Relaxed surfaces of TiS2 (Fd-3m)

Miller indices refer to the conventional cell with roughly a = 9.8 Å. A slab's termination, or an adsorbate's site, needn't be the most stable one. Unless it was free, the lattice is the bulk crystal's, which may come from another functional.

A (311) slab (64 S and 32 Ti atoms), relaxed in r2SCAN+rVV10:
96
Lattice="11.9396 0 0 3.9799 13.1997 0 0 0 26.4573" pbc="T T F"
S 8.768 12.553 7.19
S 4.88 1.385 7.449
Ti 5.519 7.319 7.38
S 6.254 5.342 7.847
S 7.229 8.556 7.834
S 13.127 8.619 7.896
S 11.073 2.063 7.953
S 11.933 5.338 8.097
S 13.932 12.04 8.065
S 3.951 7.803 8.896
Ti 14.668 10.026 8.936
Ti 5.939 0.112 9.039
Ti 11.834 0.163 9.029
Ti 12.768 3.193 9.049
Ti 13.663 6.604 8.956
Ti 7.95 6.588 9.103
S 1.931 1.196 9.337
S 4.831 11.111 9.446
S 7.923 1.234 9.543
S 2.873 4.538 9.467
S 10.868 11.166 9.533
S 8.939 4.522 9.568
S 9.91 7.762 9.56
Ti 12.788 12.369 10.301
Ti 10.833 5.698 10.37
S 12.891 6.891 11.049
S 7.956 10.186 11.03
S 13.859 10.237 11.024
S 4.932 0.335 11.093
S 10.874 0.291 11.092
S 5.995 3.603 11.062
S 11.9 3.613 11.12
S 6.951 6.896 11.088
Ti 4.029 11.381 11.724
Ti 9.895 11.402 11.744
Ti 6.952 1.546 11.844
Ti 2.061 4.751 11.766
Ti 8.962 8.164 11.828
Ti 7.936 4.749 11.86
S 3.006 2.714 12.491
S 8.926 2.707 12.543
S 3.98 5.988 12.484
S 9.943 6.014 12.507
S 4.965 9.303 12.457
S 10.901 9.328 12.517
S 5.959 12.576 12.453
S 11.905 12.6 12.463
Ti 4.976 3.901 13.239
Ti 6.964 10.498 13.219
S 12.979 5.072 13.94
S 13.936 8.386 13.95
S 14.953 11.693 13.914
S 5.981 1.823 14.004
S 11.974 1.8 13.994
S 6.974 5.097 14
S 7.959 8.412 13.973
S 8.933 11.686 13.967
Ti 2.977 6.236 14.629
Ti 4.003 9.651 14.597
Ti 4.988 12.854 14.613
Ti 2.044 2.998 14.713
Ti 7.911 3.019 14.733
Ti 9.879 9.648 14.692
S 11.979 10.786 15.338
S 3.028 0.865 15.364
S 9.025 0.909 15.365
S 3.984 4.214 15.427
S 10.02 4.163 15.433
S 4.988 7.504 15.37
S 10.988 7.508 15.409
S 5.944 10.797 15.396
Ti 13.046 8.702 16.087
Ti 11.091 2.03 16.156
S 1.072 3.234 16.924
S 2.029 6.638 16.898
S 3.001 9.878 16.89
S 4.017 13.165 16.914
S 7.108 3.289 17.011
S 9.067 9.861 16.99
S 6.029 0.004 17.12
Ti 8.065 1.037 17.428
Ti 2.02 1.088 17.418
Ti 3.989 7.812 17.355
Ti 11.111 11.207 17.408
Ti 9.211 4.373 17.521
Ti 10.216 7.796 17.501
S 7.989 6.597 17.561
S 9.947 2.36 18.393
S 11.946 9.062 18.36
S 12.806 12.336 18.504
S 4.711 5.844 18.623
S 10.752 5.781 18.562
S 5.685 9.057 18.611
S 7.06 13.014 19.008
Ti 6.421 7.081 19.077
S 3.172 1.846 19.267

A (310) slab (56 S and 28 Ti atoms), relaxed in r2SCAN+rVV10 with the first 36 atoms held:
84
Lattice="9.7486 0 0 0 15.4139 0 0 0 24.7485" pbc="T T F"
Ti 0 6.166 10.443
S 2.422 6.185 10.433
S 2.453 13.892 10.433
Ti 4.874 13.873 10.443
S 7.327 6.146 10.452
S 7.296 13.853 10.452
S 0.016 0.781 11.233
Ti 2.437 0.771 11.213
S 4.859 0.761 11.194
S 0.016 8.468 11.194
Ti 2.437 8.478 11.213
S 4.859 8.487 11.233
Ti 0 3.083 11.984
S 2.422 3.063 11.994
S 7.327 3.102 11.974
S 2.453 10.77 11.994
Ti 4.874 10.79 11.984
S 7.296 10.809 11.974
S 9.733 5.385 12.735
S 4.89 13.092 12.735
S 4.89 5.405 12.774
Ti 7.311 5.395 12.755
Ti 7.311 13.102 12.755
S 9.733 13.112 12.774
Ti 0 0 13.525
S 2.422 0.02 13.516
S 2.453 7.727 13.516
Ti 4.874 7.707 13.525
S 7.296 7.687 13.535
S 7.327 15.394 13.535
S 0.016 2.302 14.276
Ti 2.437 2.312 14.296
S 4.859 2.322 14.316
S 0.016 10.029 14.316
Ti 2.437 10.019 14.296
S 4.859 10.009 14.276
S 2.818 5.051 6.956
S 2.056 12.758 6.956
S 7.109 4.722 7.268
S 7.514 12.429 7.268
Ti 4.951 5.218 7.745
Ti 9.672 12.925 7.745
S 0.065 7.033 8.081
S 4.809 14.74 8.081
S 4.784 7.381 8.179
S 0.09 15.088 8.179
Ti 2.463 6.953 8.273
Ti 2.411 14.66 8.273
S 7.206 1.618 8.789
S 7.417 9.325 8.789
S 2.535 1.592 8.888
S 2.339 9.299 8.888
Ti 4.951 1.483 9.073
Ti 9.672 9.19 9.073
Ti 7.32 3.821 9.438
Ti 7.303 11.528 9.438
S 4.891 3.881 9.643
S 9.732 11.588 9.643
S 0.005 3.909 9.652
S 4.87 11.616 9.652
S 2.469 4.599 15.091
Ti 4.99 4.712 15.137
S 7.337 4.68 15.116
S 2.405 12.305 15.091
S 7.286 12.387 15.116
Ti 9.633 12.419 15.137
Ti 7.416 7.077 15.738
Ti 7.207 14.784 15.738
S 4.923 6.953 15.846
S 9.7 14.659 15.846
S 9.668 6.92 16.072
S 4.955 14.627 16.072
Ti 4.995 1.489 16.422
Ti 9.628 9.196 16.422
S 2.511 1.464 16.625
S 2.363 9.171 16.625
S 7.268 1.378 16.839
S 7.355 9.085 16.839
Ti 2.641 3.712 17.238
Ti 2.233 11.419 17.238
S 4.969 3.789 17.426
S 9.654 11.496 17.426
S 1.319 4.581 18.611
S 3.555 12.287 18.611

A (221) slab (56 S and 28 Ti atoms), relaxed in r2SCAN+rVV10:
84
Lattice="6.8933 0 0 0 20.6799 0 0 0 26.1044" pbc="T T F"
S 5.176 7.869 6.276
S 4.808 16.207 7.372
S 5.148 20.14 7.502
S 2.949 12.669 7.959
S 0.081 2.094 8.145
S 3.408 2.148 8.162
Ti 5.203 7.32 8.279
S 6.202 13.428 8.542
Ti 5.103 18.093 8.504
Ti 3.998 14.435 8.762
S 1.734 5.115 8.93
S 5.183 5.069 8.937
S 2.006 15.558 9.175
Ti 3.616 0.233 9.28
Ti 6.773 0.181 9.265
Ti 1.298 13.415 9.529
Ti 1.732 2.87 9.656
S 0.049 8.014 9.696
S 3.464 8.011 9.697
S 0.006 18.439 9.867
S 3.421 18.524 9.935
S 5.212 10.924 10.484
S 1.693 11.013 10.482
S 1.736 0.557 10.643
Ti 0.042 5.675 10.585
Ti 3.492 5.686 10.581
S 5.21 0.653 10.864
Ti 5.213 8.654 11.253
S 3.516 13.807 11.259
S 3.418 3.449 11.405
S 0.063 3.454 11.406
S 0.041 13.847 11.589
Ti 5.217 18.869 11.727
Ti 3.498 11.518 11.979
S 5.189 6.329 12.121
Ti 0.139 11.587 12.118
S 1.742 6.291 12.163
S 1.839 16.666 12.389
S 5.181 16.674 12.352
S 0.014 9.211 12.926
S 3.513 9.219 12.9
Ti 1.757 4.021 13.052
Ti 1.889 14.361 13.052
S 0.014 19.511 13.179
S 3.513 19.503 13.204
S 1.839 12.056 13.715
S 5.181 12.048 13.752
S 1.742 1.751 13.942
S 5.189 1.713 13.984
Ti 0.139 17.135 13.987
Ti 3.498 17.205 14.126
Ti 5.217 9.853 14.377
S 0.041 14.875 14.515
S 0.063 4.589 14.699
S 3.418 4.594 14.7
S 3.516 14.915 14.846
Ti 5.213 20.068 14.852
S 5.21 7.389 15.24
Ti 0.042 2.367 15.519
Ti 3.492 2.356 15.524
S 1.736 7.485 15.461
S 1.693 17.709 15.622
S 5.212 17.798 15.62
S 3.421 10.198 16.17
S 0.006 10.284 16.237
S 0.049 0.028 16.408
S 3.464 0.031 16.407
Ti 1.732 5.172 16.449
Ti 1.298 15.307 16.575
Ti 3.616 7.809 16.824
Ti 6.773 7.861 16.84
S 2.006 13.164 16.93
S 1.734 2.927 17.175
S 5.183 2.974 17.168
Ti 3.998 14.287 17.343
Ti 5.103 10.629 17.6
S 6.202 15.294 17.562
Ti 5.203 0.722 17.825
S 3.408 5.894 17.942
S 0.081 5.948 17.959
S 2.949 16.053 18.146
S 5.148 8.582 18.602
S 4.808 12.515 18.733
S 5.176 0.173 19.828
